Relaxed structures from a DFT study of interstitial Li at the single Shockley stacking fault (4,2) on (0001) in SiC (P63mc)

They can include metastable forms and reference structures, such as a clean host or a free molecule. Learned potentials proposed many of the starting structures, and made any amorphous part.

A guest at one site (C144LiSi144, charge +1), relaxed in r2SCAN:
289
Lattice="9.2357 -5.3322 0 0 10.6644 0 -1.5393 -0.8887 30.214" pbc="T T T"
Si 4.619 -2.667 0.008
Si 7.697 -2.667 0.009
Si 0.001 -0.001 0.008
Si 3.079 -0.001 0.008
Si 6.158 -0.001 0.008
Si 1.54 2.665 0.008
Si 4.619 2.665 0.008
Si 7.697 2.665 0.008
Si 0.001 5.331 0.008
Si 3.079 5.331 0.008
Si 6.158 5.331 0.008
Si 1.54 7.998 0.009
C 4.619 -2.667 1.899
C 7.697 -2.667 1.899
C 0.001 -0.001 1.899
C 3.079 -0.001 1.899
C 6.158 -0.001 1.899
C 1.54 2.665 1.899
C 4.619 2.665 1.899
C 7.697 2.665 1.899
C 0.001 5.331 1.899
C 3.079 5.331 1.899
C 6.158 5.331 1.899
C 1.54 7.998 1.899
Si 6.158 -3.556 2.524
Si 1.54 -0.889 2.524
Si 4.619 -0.889 2.524
Si 7.697 -0.889 2.524
Si 0.001 1.777 2.524
Si 3.079 1.777 2.524
Si 6.158 1.777 2.524
Si 1.54 4.443 2.524
Si 4.619 4.443 2.524
Si 7.697 4.443 2.524
Si 0.001 7.109 2.524
Si 3.079 7.109 2.524
C 6.158 -3.556 4.411
C 1.54 -0.889 4.411
C 4.619 -0.889 4.411
C 7.697 -0.889 4.411
C 0.001 1.777 4.411
C 3.079 1.777 4.411
C 6.158 1.777 4.411
C 1.54 4.443 4.411
C 4.619 4.443 4.411
C 7.697 4.443 4.411
C 0.001 7.109 4.411
C 3.079 7.109 4.411
Si 7.697 -4.444 5.036
Si 3.079 -1.778 5.036
Si 6.158 -1.778 5.036
Si 1.54 0.888 5.036
Si 4.619 0.888 5.036
Si 7.697 0.888 5.036
Si 0.001 3.554 5.036
Si 3.079 3.554 5.036
Si 6.158 3.554 5.036
Si 1.54 6.22 5.036
Si 4.619 6.22 5.036
Si 0.001 8.886 5.036
C 7.697 -4.444 6.925
C 3.079 -1.778 6.925
C 6.158 -1.778 6.925
C 1.54 0.888 6.925
C 4.619 0.888 6.925
C 7.697 0.888 6.925
C 0.001 3.554 6.925
C 3.079 3.554 6.925
C 6.158 3.554 6.925
C 1.54 6.22 6.925
C 4.619 6.22 6.925
C 0.001 8.886 6.925
Si 4.619 -2.667 7.552
Si 7.697 -2.667 7.552
Si 0.001 -0.001 7.552
Si 3.079 -0.001 7.552
Si 6.158 -0.001 7.552
Si 1.54 2.665 7.552
Si 4.618 2.665 7.552
Si 7.697 2.665 7.552
Si 0.001 5.332 7.552
Si 3.079 5.331 7.552
Si 6.158 5.332 7.552
Si 1.54 7.998 7.552
C 4.619 -2.667 9.449
C 7.697 -2.667 9.449
C 0.001 -0.001 9.449
C 3.079 0 9.448
C 6.158 -0.001 9.449
C 1.54 2.665 9.448
C 4.618 2.665 9.448
C 7.697 2.665 9.449
C 0.001 5.331 9.449
C 3.079 5.332 9.449
C 6.158 5.331 9.449
C 1.54 7.998 9.449
Si 7.697 -4.444 10.067
Si 3.079 -1.777 10.066
Si 6.158 -1.778 10.067
Si 1.54 0.888 10.067
Si 4.618 0.888 10.067
Si 7.697 0.888 10.067
Si 0.001 3.554 10.066
Si 3.079 3.554 10.067
Si 6.157 3.554 10.066
Si 1.54 6.22 10.067
Si 4.619 6.22 10.067
Si 0.001 8.886 10.067
C 7.697 -4.444 11.962
C 3.079 -1.776 11.959
C 6.158 -1.778 11.962
C 1.54 0.888 11.961
C 4.618 0.888 11.961
C 7.697 0.888 11.962
C 0.002 3.553 11.959
C 3.079 3.554 11.961
C 6.156 3.553 11.959
C 1.54 6.22 11.962
C 4.619 6.22 11.962
C 0 8.886 11.962
Si 6.158 -3.556 12.582
Si 1.54 -0.889 12.579
Si 4.618 -0.889 12.579
Si 7.7 -0.891 12.577
Si 0.001 1.777 12.579
Si 3.079 1.777 12.579
Si 6.158 1.777 12.579
Si 1.54 4.442 12.579
Si 4.618 4.442 12.579
Si 7.695 4.441 12.577
Si 0.001 7.109 12.582
Si 3.079 7.112 12.577
C 6.158 -3.556 14.478
C 1.539 -0.888 14.478
C 4.62 -0.888 14.478
C 7.704 -0.893 14.471
C 0.001 1.775 14.478
C 3.079 1.777 14.477
C 6.157 1.775 14.478
C 1.542 4.443 14.478
C 4.617 4.443 14.478
C 7.69 4.439 14.471
C 0.001 7.109 14.478
C 3.079 7.117 14.471
Si 4.62 -2.665 15.097
Si 7.698 -2.669 15.097
Si -0.01 -0.007 15.079
Si 3.079 0.001 15.093
Si 6.168 -0.007 15.079
Si 1.541 2.665 15.093
Si 4.617 2.665 15.093
Si 7.696 2.663 15.097
Si 0.003 5.332 15.097
Si 3.079 5.344 15.079
Si 6.156 5.332 15.097
Si 1.539 7.999 15.097
C 4.621 -2.66 16.992
C 7.702 -2.673 16.992
C -0.037 -0.022 16.973
C 3.079 0.007 17.002
C 6.195 -0.022 16.973
C 1.547 2.661 17.002
C 4.611 2.661 17.002
C 7.692 2.66 16.992
C 0.008 5.33 16.992
C 6.15 5.33 16.992
C 3.079 5.375 16.973
C 1.538 8.005 16.992
Si 7.682 -4.445 17.625
Si 3.079 -1.781 17.627
Si 6.166 -1.791 17.625
Si 1.465 0.845 17.569
Si 4.693 0.845 17.569
Si 7.712 0.887 17.625
Si -0.001 3.555 17.627
Si 3.079 3.64 17.569
Si 6.16 3.555 17.627
Si 1.533 6.234 17.625
Si 4.625 6.234 17.625
Si -0.008 8.873 17.625
Li 3.079 1.777 18.74
C 7.7 -4.441 19.519
C 3.079 -1.796 19.522
C 6.154 -1.777 19.519
C 1.538 0.887 19.514
C 4.62 0.887 19.514
C 7.694 0.891 19.519
C -0.014 3.563 19.522
C 3.079 3.556 19.514
C 6.173 3.563 19.522
C 1.539 6.216 19.519
C 4.62 6.216 19.519
C 0.005 8.887 19.519
Si 4.622 -2.675 20.154
Si 7.689 -2.666 20.154
Si 3.079 -0.057 20.189
Si -0.004 -0.004 20.154
Si 6.163 -0.004 20.154
Si 1.492 2.693 20.189
Si 4.667 2.693 20.189
Si 7.706 2.666 20.154
Si -0.004 5.338 20.154
Si 3.079 5.337 20.154
Si 6.163 5.338 20.154
Si 1.537 7.99 20.154
C 4.619 -2.668 22.036
C 7.696 -2.667 22.036
C 0.002 0 22.034
C 3.079 -0.005 22.048
C 6.156 0 22.034
C 1.536 2.667 22.048
C 4.622 2.667 22.048
C 7.699 2.665 22.036
C 0 5.333 22.036
C 3.079 5.33 22.034
C 6.159 5.333 22.036
C 1.539 7.996 22.036
Si 6.158 -3.556 22.677
Si 1.535 -0.894 22.681
Si 4.624 -0.894 22.681
Si 7.697 -0.89 22.675
Si -0.006 1.775 22.681
Si 3.079 1.777 22.679
Si 6.165 1.775 22.681
Si 1.538 4.45 22.681
Si 4.62 4.45 22.681
Si 7.697 4.443 22.675
Si 0.001 7.109 22.677
Si 3.079 7.109 22.675
C 6.158 -3.556 24.563
C 1.539 -0.89 24.564
C 4.62 -0.89 24.564
C 7.697 -0.889 24.562
C 0 1.776 24.564
C 3.079 1.777 24.562
C 6.159 1.776 24.564
C 1.54 4.444 24.564
C 4.619 4.444 24.564
C 7.697 4.443 24.562
C 0.001 7.109 24.563
C 3.079 7.109 24.562
Si 4.619 -2.668 25.195
Si 7.696 -2.666 25.195
Si 0 -0.001 25.196
Si 3.079 -0.002 25.194
Si 6.159 -0.001 25.196
Si 1.539 2.666 25.194
Si 4.619 2.666 25.194
Si 7.698 2.666 25.195
Si 0 5.332 25.195
Si 3.079 5.333 25.196
Si 6.159 5.332 25.195
Si 1.54 7.996 25.195
C 4.619 -2.667 27.076
C 7.697 -2.667 27.076
C 0.001 -0.001 27.076
C 3.079 -0.001 27.075
C 6.158 -0.001 27.076
C 1.54 2.665 27.075
C 4.619 2.665 27.075
C 7.697 2.666 27.076
C 0 5.332 27.076
C 3.079 5.332 27.076
C 6.158 5.332 27.076
C 1.54 7.997 27.076
Si 7.697 -4.444 27.707
Si 3.079 -1.778 27.706
Si 6.158 -1.778 27.707
Si 1.54 0.888 27.706
Si 4.619 0.888 27.706
Si 7.697 0.888 27.707
Si 0.001 3.554 27.706
Si 3.079 3.554 27.706
Si 6.158 3.554 27.706
Si 1.54 6.22 27.707
Si 4.619 6.22 27.707
Si 0.001 8.886 27.707
C 7.697 -4.444 29.589
C 3.079 -1.778 29.589
C 6.158 -1.778 29.589
C 1.54 0.888 29.589
C 4.619 0.888 29.589
C 7.697 0.888 29.589
C 0.001 3.554 29.589
C 3.079 3.554 29.589
C 6.158 3.554 29.589
C 1.54 6.22 29.589
C 4.619 6.22 29.589
C 0.001 8.886 29.589

A guest at one site (C144LiSi144, charge +1), relaxed in r2SCAN:
289
Lattice="9.2357 -5.3322 0 0 10.6644 0 -1.5393 -0.8887 30.214" pbc="T T T"
Si 7.694 -2.665 0.005
Si 6.173 -0.001 0.002
Si 9.229 0.014 0.002
Si 4.62 2.668 0.005
Si 7.688 2.654 0.002
Si 3.086 5.346 0.002
Si 6.142 5.332 0.002
Si 1.539 7.996 0.005
Si 4.626 7.986 0.002
Li 1.54 0.889 1.118
C 4.614 -2.665 1.896
C 7.682 -2.657 1.9
C -0.002 -0.001 1.891
C 3.081 -0.001 1.891
C 6.154 0.003 1.896
C 1.539 2.669 1.891
C 4.633 2.675 1.9
C 7.701 2.667 1.896
C -0.001 5.328 1.896
C 3.08 5.328 1.896
C 6.16 5.336 1.896
C 1.539 7.981 1.9
Si 6.149 -3.554 2.532
Si 4.623 -0.891 2.532
Si 7.692 -0.882 2.532
Si 6.166 1.779 2.532
Si 1.539 4.449 2.532
Si 7.692 4.441 2.532
Si 4.623 4.451 2.532
Si -0.003 7.102 2.532
Si 3.082 7.102 2.532
Si 1.539 -0.944 2.567
Si -0.048 1.806 2.567
Si 3.127 1.806 2.567
C 6.156 -3.554 4.414
C 1.539 -0.893 4.427
C 4.617 -0.888 4.413
C 7.696 -0.887 4.414
C -0.004 1.78 4.427
C 3.083 1.78 4.427
C 6.159 1.778 4.414
C 1.539 4.442 4.413
C 4.619 4.445 4.414
C 7.698 4.445 4.413
C 0 7.108 4.414
C 3.079 7.108 4.414
Si 6.157 -1.777 5.048
Si 6.157 3.555 5.048
Si 1.539 6.221 5.048
Si 7.69 -4.445 5.055
Si 3.084 -1.782 5.055
Si 1.539 0.889 5.052
Si 4.625 0.887 5.055
Si 7.697 0.889 5.05
Si -0.002 3.562 5.055
Si 3.081 3.562 5.055
Si 4.618 6.221 5.05
Si -0.005 8.882 5.055
C 7.695 -4.444 6.932
C 3.08 -1.778 6.932
C 6.157 -1.777 6.929
C 1.539 0.889 6.929
C 4.619 0.888 6.932
C 7.697 0.889 6.931
C 0 3.556 6.932
C 3.079 3.556 6.932
C 6.158 3.555 6.929
C 1.539 6.221 6.929
C 4.618 6.221 6.931
C -0.001 8.887 6.932
Si 4.619 -2.666 7.569
Si 7.696 -2.665 7.568
Si -0.001 0 7.568
Si 3.08 0 7.568
Si 6.158 0 7.569
Si 1.539 2.667 7.568
Si 4.619 2.667 7.568
Si 7.695 2.666 7.569
Si 0 5.334 7.569
Si 3.079 5.334 7.569
Si 6.156 5.332 7.569
Si 1.539 7.998 7.568
C 4.618 -2.666 9.455
C 7.697 -2.666 9.455
C 0 0 9.455
C 3.079 0 9.455
C 6.158 0 9.455
C 1.54 2.666 9.455
C 4.618 2.666 9.455
C 7.696 2.666 9.455
C 0 5.333 9.455
C 3.079 5.333 9.455
C 6.157 5.332 9.455
C 1.54 7.998 9.455
Si 7.696 -4.443 10.084
Si 3.079 -1.777 10.084
Si 6.157 -1.777 10.085
Si 1.54 0.889 10.084
Si 4.618 0.889 10.084
Si 7.697 0.889 10.085
Si 0 3.555 10.084
Si 3.079 3.555 10.084
Si 6.157 3.555 10.085
Si 1.54 6.221 10.085
Si 4.618 6.221 10.085
Si 0 8.887 10.084
C 7.697 -4.443 11.967
C 3.079 -1.777 11.967
C 6.157 -1.777 11.968
C 1.54 0.889 11.967
C 4.618 0.889 11.967
C 7.697 0.889 11.968
C 0 3.555 11.967
C 3.079 3.555 11.967
C 6.157 3.555 11.968
C 1.54 6.221 11.968
C 4.618 6.221 11.968
C 0 8.887 11.967
Si 6.157 -3.555 12.596
Si 1.54 -0.888 12.596
Si 4.618 -0.888 12.596
Si 7.697 -0.888 12.596
Si 0 1.778 12.596
Si 3.079 1.778 12.596
Si 6.157 1.778 12.596
Si 1.54 4.444 12.596
Si 4.618 4.444 12.596
Si 7.697 4.444 12.596
Si 0 7.11 12.596
Si 3.079 7.11 12.596
C 6.157 -3.555 14.482
C 1.54 -0.888 14.482
C 4.618 -0.888 14.482
C 7.697 -0.888 14.482
C 0 1.778 14.482
C 3.079 1.778 14.482
C 6.157 1.778 14.482
C 1.54 4.444 14.482
C 4.618 4.444 14.482
C 7.697 4.444 14.482
C 0 7.11 14.482
C 3.079 7.11 14.482
Si 4.618 -2.666 15.108
Si 7.697 -2.666 15.108
Si 0 0 15.108
Si 3.079 0 15.108
Si 6.157 0 15.108
Si 1.54 2.666 15.108
Si 4.618 2.666 15.108
Si 7.697 2.666 15.108
Si 0 5.333 15.108
Si 3.079 5.333 15.108
Si 6.157 5.332 15.108
Si 1.54 7.999 15.108
C 4.618 -2.666 16.995
C 7.697 -2.666 16.995
C 0 0 16.995
C 3.079 0 16.995
C 6.157 0 16.995
C 1.54 2.666 16.995
C 4.618 2.666 16.995
C 7.697 2.666 16.995
C 0 5.333 16.995
C 3.079 5.333 16.995
C 6.157 5.332 16.995
C 1.54 7.999 16.995
Si 7.697 -4.443 17.624
Si 3.079 -1.777 17.624
Si 6.157 -1.777 17.625
Si 1.54 0.889 17.624
Si 4.618 0.889 17.625
Si 7.697 0.889 17.625
Si 0 3.555 17.624
Si 3.079 3.555 17.625
Si 6.157 3.555 17.624
Si 1.54 6.221 17.625
Si 4.618 6.221 17.625
Si 0 8.887 17.624
C 7.697 -4.443 19.519
C 3.079 -1.777 19.519
C 6.157 -1.777 19.519
C 1.54 0.889 19.519
C 4.618 0.889 19.519
C 7.697 0.889 19.519
C 0 3.555 19.519
C 3.079 3.555 19.519
C 6.157 3.555 19.519
C 1.54 6.221 19.519
C 4.618 6.221 19.519
C 0 8.887 19.519
Si 4.618 -2.666 20.14
Si 7.697 -2.666 20.139
Si 0 0 20.139
Si 3.079 0 20.139
Si 6.157 0 20.14
Si 1.539 2.667 20.139
Si 4.618 2.666 20.14
Si 7.697 2.666 20.139
Si 0 5.333 20.14
Si 3.079 5.333 20.14
Si 6.157 5.332 20.139
Si 1.54 7.999 20.139
C 4.618 -2.666 22.031
C 7.697 -2.666 22.03
C 0 0 22.031
C 3.079 0 22.03
C 6.157 0 22.031
C 1.539 2.667 22.03
C 4.618 2.666 22.031
C 7.696 2.667 22.03
C 0 5.333 22.031
C 3.079 5.333 22.031
C 6.157 5.332 22.03
C 1.54 7.999 22.03
Si 6.158 -3.555 22.655
Si 1.54 -0.888 22.656
Si 4.618 -0.888 22.656
Si 7.697 -0.888 22.656
Si 0 1.778 22.656
Si 3.078 1.777 22.655
Si 6.157 1.778 22.656
Si 1.54 4.444 22.656
Si 4.618 4.444 22.656
Si 7.697 4.444 22.656
Si 0 7.111 22.655
Si 3.079 7.11 22.656
C 6.159 -3.555 24.553
C 1.539 -0.888 24.555
C 4.618 -0.889 24.556
C 7.697 -0.888 24.556
C 0 1.778 24.555
C 3.077 1.777 24.553
C 6.157 1.778 24.556
C 1.539 4.444 24.556
C 4.618 4.444 24.556
C 7.697 4.444 24.555
C 0 7.112 24.553
C 3.079 7.11 24.556
Si 4.621 -2.667 25.169
Si 7.697 -2.666 25.171
Si 0 0 25.17
Si 3.078 0 25.171
Si 6.157 0 25.173
Si 1.539 2.666 25.171
Si 4.615 2.665 25.169
Si 7.697 2.667 25.171
Si 0 5.335 25.169
Si 3.079 5.333 25.173
Si 6.158 5.333 25.171
Si 1.539 7.999 25.171
C 4.625 -2.67 27.062
C 7.698 -2.666 27.069
C 0 0 27.068
C 3.078 -0.001 27.069
C 6.157 0 27.069
C 1.538 2.667 27.069
C 4.611 2.662 27.062
C 7.696 2.668 27.069
C 0 5.34 27.062
C 3.079 5.333 27.069
C 6.158 5.331 27.069
C 1.541 8 27.069
Si 7.698 -4.444 27.684
Si 3.089 -1.783 27.671
Si 6.159 -1.777 27.688
Si 1.538 0.888 27.684
Si 4.617 0.887 27.688
Si 7.695 0.891 27.688
Si 6.147 3.549 27.671
Si 0 3.567 27.671
Si 3.077 3.555 27.688
Si 1.541 6.223 27.688
Si 4.619 6.219 27.688
Si 0 8.889 27.684
C 7.704 -4.447 29.593
C 3.116 -1.799 29.565
C 6.165 -1.779 29.584
C 1.532 0.885 29.593
C 4.613 0.883 29.584
C 7.694 0.896 29.584
C 6.12 3.533 29.565
C 0 3.598 29.565
C 3.071 3.554 29.584
C 1.542 6.229 29.584
C 4.623 6.216 29.584
C 0 8.895 29.593
Si 1.614 -0.932 30.16
Si 0 1.864 30.16
Si 7.622 4.401 30.16

A guest at one site (C144LiSi144, charge +1), relaxed in r2SCAN:
289
Lattice="9.2357 -5.3322 0 0 10.6644 0 -1.5393 -0.8887 30.214" pbc="T T T"
Si 4.619 -2.667 0.002
Si 7.697 -2.667 0.002
Si 0.001 0 0.002
Si 3.079 0 0.002
Si 6.158 0 0.002
Si 1.54 2.666 0.002
Si 4.619 2.666 0.002
Si 7.697 2.666 0.002
Si 0.001 5.332 0.002
Si 3.079 5.332 0.002
Si 6.158 5.332 0.002
Si 1.54 7.998 0.002
C 4.619 -2.667 1.896
C 7.697 -2.667 1.896
C 0.001 0 1.896
C 3.079 0 1.896
C 6.158 -0.001 1.896
C 1.54 2.666 1.896
C 4.618 2.666 1.896
C 7.697 2.666 1.896
C 0.001 5.332 1.896
C 3.079 5.332 1.896
C 6.158 5.332 1.896
C 1.54 7.998 1.896
Si 6.158 -3.555 2.516
Si 1.54 -0.889 2.517
Si 4.619 -0.889 2.516
Si 7.697 -0.889 2.516
Si 0.001 1.777 2.517
Si 3.079 1.777 2.517
Si 6.158 1.777 2.516
Si 1.54 4.443 2.516
Si 4.618 4.443 2.516
Si 7.697 4.443 2.516
Si 0.001 7.109 2.516
Si 3.079 7.109 2.516
C 6.158 -3.555 4.407
C 1.54 -0.889 4.408
C 4.619 -0.889 4.408
C 7.697 -0.889 4.407
C 0.001 1.777 4.408
C 3.079 1.777 4.408
C 6.158 1.777 4.407
C 1.54 4.443 4.408
C 4.618 4.443 4.407
C 7.697 4.443 4.408
C 0.001 7.109 4.407
C 3.079 7.109 4.407
Si 7.697 -4.444 5.028
Si 3.08 -1.778 5.028
Si 6.158 -1.778 5.027
Si 1.54 0.888 5.029
Si 4.619 0.888 5.028
Si 7.697 0.888 5.027
Si 0.001 3.555 5.028
Si 3.079 3.555 5.028
Si 6.158 3.554 5.027
Si 1.54 6.221 5.027
Si 4.619 6.221 5.027
Si 0.001 8.887 5.028
C 7.697 -4.444 6.922
C 3.08 -1.778 6.922
C 6.158 -1.778 6.92
C 1.54 0.888 6.923
C 4.619 0.888 6.922
C 7.697 0.888 6.92
C 0.001 3.555 6.922
C 3.079 3.555 6.922
C 6.157 3.554 6.92
C 1.54 6.221 6.92
C 4.619 6.221 6.92
C 0 8.887 6.922
Si 4.62 -2.667 7.544
Si 7.697 -2.666 7.544
Si 0 -0.001 7.545
Si 3.08 -0.001 7.545
Si 6.159 -0.001 7.544
Si 1.54 2.666 7.545
Si 4.619 2.666 7.544
Si 7.696 2.665 7.544
Si 0.001 5.334 7.544
Si 3.079 5.334 7.544
Si 6.157 5.331 7.544
Si 1.54 7.997 7.544
C 4.622 -2.668 9.443
C 7.697 -2.666 9.445
C 0 -0.001 9.448
C 3.08 -0.001 9.448
C 6.161 -0.002 9.443
C 1.54 2.667 9.448
C 4.619 2.666 9.445
C 7.694 2.664 9.443
C 0.001 5.335 9.443
C 3.079 5.335 9.443
C 6.155 5.33 9.443
C 1.54 7.998 9.445
Si 7.691 -4.445 10.054
Si 3.084 -1.783 10.054
Si 6.158 -1.778 10.064
Si 1.54 0.888 10.055
Si 4.625 0.887 10.054
Si 7.697 0.888 10.063
Si -0.001 3.561 10.054
Si 3.081 3.561 10.054
Si 6.158 3.554 10.064
Si 1.54 6.221 10.064
Si 4.619 6.221 10.063
Si -0.004 8.882 10.054
C 7.68 -4.447 11.951
C 3.091 -1.791 11.951
C 6.157 -1.777 11.96
C 1.54 0.888 11.957
C 4.636 0.885 11.951
C 7.697 0.888 11.959
C -0.005 3.571 11.951
C 3.085 3.571 11.951
C 6.159 3.555 11.96
C 1.54 6.219 11.96
C 4.619 6.221 11.959
C -0.01 8.874 11.951
Si 1.54 -0.957 12.538
Si -0.058 1.811 12.538
Si 3.139 1.811 12.538
Si 6.148 -3.553 12.587
Si 4.622 -0.891 12.586
Si 7.69 -0.881 12.587
Si 6.168 1.78 12.587
Si 1.54 4.447 12.586
Si 7.694 4.441 12.586
Si 4.626 4.451 12.587
Si -0.002 7.099 12.587
Si 3.082 7.099 12.587
Li 1.54 0.888 13.847
C 6.161 -3.559 14.478
C 1.54 -0.892 14.481
C 4.636 -0.899 14.479
C 7.703 -0.89 14.478
C -0.001 1.779 14.481
C 3.082 1.779 14.481
C 6.155 1.773 14.478
C 4.613 4.443 14.478
C 7.68 4.433 14.479
C 1.54 4.463 14.479
C -0.001 7.114 14.478
C 3.082 7.114 14.478
Si 4.625 -2.675 15.114
Si 7.69 -2.662 15.115
Si 6.169 -0.001 15.114
Si 4.626 2.67 15.115
Si 7.691 2.657 15.114
Si -0.003 5.342 15.114
Si 3.084 5.342 15.114
Si 6.148 5.331 15.114
Si 1.54 7.99 15.115
Si -0.058 -0.034 15.16
Si 3.139 -0.034 15.16
Si 1.54 2.734 15.16
C 4.62 -2.667 16.997
C 7.699 -2.667 16.997
C -0.005 -0.004 17.015
C 3.086 -0.004 17.015
C 6.16 -0.001 16.997
C 1.54 2.673 17.015
C 4.617 2.665 16.997
C 7.696 2.665 16.997
C 0.001 5.334 16.997
C 3.08 5.334 16.997
C 6.157 5.332 16.997
C 1.54 8 16.997
Si 7.689 -4.441 17.645
Si 3.082 -1.786 17.645
Si 6.158 -1.777 17.637
Si 1.54 0.888 17.641
Si 4.628 0.891 17.645
Si 7.697 0.888 17.638
Si -0.006 3.561 17.645
Si 3.086 3.561 17.645
Si 6.158 3.555 17.637
Si 1.54 6.22 17.637
Si 4.619 6.221 17.638
Si -0.001 8.878 17.645
C 7.696 -4.443 19.528
C 3.08 -1.78 19.528
C 6.158 -1.778 19.524
C 1.54 0.888 19.524
C 4.62 0.889 19.528
C 7.697 0.888 19.525
C -0.001 3.555 19.528
C 3.081 3.556 19.528
C 6.158 3.555 19.524
C 1.54 6.221 19.524
C 4.619 6.221 19.525
C 0.001 8.885 19.528
Si 4.62 -2.667 20.157
Si 7.696 -2.666 20.158
Si 0 -0.001 20.157
Si 3.08 -0.001 20.157
Si 6.159 -0.001 20.157
Si 1.54 2.667 20.157
Si 4.62 2.667 20.158
Si 7.696 2.665 20.157
Si 0.001 5.333 20.157
Si 3.08 5.333 20.157
Si 6.157 5.331 20.157
Si 1.54 7.996 20.158
C 4.619 -2.667 22.037
C 7.697 -2.666 22.038
C 0.001 0 22.036
C 3.079 0 22.036
C 6.158 -0.001 22.037
C 1.54 2.666 22.036
C 4.619 2.666 22.038
C 7.697 2.666 22.037
C 0.001 5.332 22.037
C 3.079 5.332 22.037
C 6.158 5.332 22.037
C 1.54 7.998 22.038
Si 6.158 -3.555 22.673
Si 1.54 -0.889 22.673
Si 4.619 -0.889 22.673
Si 7.697 -0.889 22.673
Si 0.001 1.777 22.673
Si 3.08 1.777 22.673
Si 6.158 1.777 22.673
Si 1.54 4.444 22.673
Si 4.619 4.443 22.673
Si 7.697 4.443 22.673
Si 0.001 7.109 22.673
Si 3.08 7.109 22.673
C 6.158 -3.555 24.562
C 1.54 -0.889 24.561
C 4.619 -0.889 24.561
C 7.697 -0.889 24.562
C 0.001 1.777 24.561
C 3.079 1.777 24.561
C 6.158 1.777 24.562
C 1.54 4.443 24.561
C 4.619 4.443 24.562
C 7.697 4.443 24.561
C 0.001 7.109 24.562
C 3.08 7.109 24.562
Si 4.619 -2.666 25.189
Si 7.697 -2.667 25.189
Si 0.001 0 25.188
Si 3.079 0 25.188
Si 6.158 0 25.189
Si 1.54 2.666 25.188
Si 4.619 2.666 25.189
Si 7.697 2.666 25.189
Si 0.001 5.332 25.189
Si 3.079 5.332 25.189
Si 6.158 5.332 25.189
Si 1.54 7.998 25.189
C 4.619 -2.666 27.073
C 7.697 -2.667 27.073
C 0.001 0 27.073
C 3.079 0 27.073
C 6.158 0 27.073
C 1.54 2.666 27.073
C 4.619 2.666 27.073
C 7.697 2.666 27.073
C 0.001 5.332 27.073
C 3.079 5.332 27.073
C 6.158 5.332 27.073
C 1.54 7.998 27.073
Si 7.697 -4.444 27.7
Si 3.079 -1.778 27.7
Si 6.158 -1.778 27.7
Si 1.54 0.888 27.7
Si 4.619 0.888 27.7
Si 7.697 0.888 27.7
Si 0.001 3.554 27.7
Si 3.079 3.554 27.7
Si 6.158 3.554 27.7
Si 1.54 6.221 27.7
Si 4.619 6.22 27.7
Si 0.001 8.887 27.7
C 7.697 -4.444 29.587
C 3.079 -1.778 29.587
C 6.158 -1.778 29.587
C 1.54 0.888 29.586
C 4.619 0.888 29.587
C 7.697 0.888 29.587
C 0.001 3.554 29.587
C 3.079 3.554 29.587
C 6.158 3.554 29.587
C 1.54 6.221 29.587
C 4.619 6.22 29.587
C 0.001 8.887 29.587
